Crystal record: ScInTe2Se (P2/m)

This crystal was modelled from ScGaS2Se (P2/m; itself a randomly generated crystal) by replacing Ga by In, then replacing S by Te.

How was it computed?
The geometry is from PBEsol (GPAW, 800 eV cutoff) under symmetry constraints. Values from the machine-learned potential MACE-MPA-0 follow a separate relaxation.

Computing times, on virtual CPUs of a shared server
Method | k-points | One run
PBEsol (GPAW) | 10×10×5 | 2.7 min on 8 CPUs
r2SCAN (VASP) | 10×10×5 | not given
MACE-MPA-0 | n/a | under 1 s on 1 CPU
One run is the wall time to compute the 5-atom cell from scratch, at fixed geometry with those k-points, plus any analysis of its bands, orbitals and charges, which differs between methods.

A machine-learned potential finds that this structure, once disturbed, distorts and gains at least 119 meV per atom. The density of states is a broadened average over interpolated bands, and can be 20% or more from the value at the Fermi level itself.

Where are the atoms?
The crystal is monoclinic (P2/m). Its primitive cell in POSCAR format:
ScInTe2Se
1.0
3.7895 0 -0.3038
0 3.7812 0
-1.7096 0 9.4026
Te Sc In Se
2 1 1 1
Direct
0.2271 0.5 0.1864
0.7729 0.5 0.8136
0.5 0.5 0.5
0.5 0 0
0 0 0.5

What is known of its stability?
At 0 K, local-orbital PBEsol in the program SIESTA finds it unstable, with imaginary vibration at the zone centre (down to 50i cm⁻¹).

What does the calculation predict?
Property | PBEsol | MACE-MPA-0
Formation energy (eV/atom) | −0.705 | −0.746
Volume per atom (Å³) | 26.55 | 27.61
Density of states at E_F (states/eV per atom) | 0.48 | n/a
Highest phonon at Γ (cm⁻¹) | n/a | 182

It has no band gap in PBEsol, and the states at the Fermi level are mainly Te p.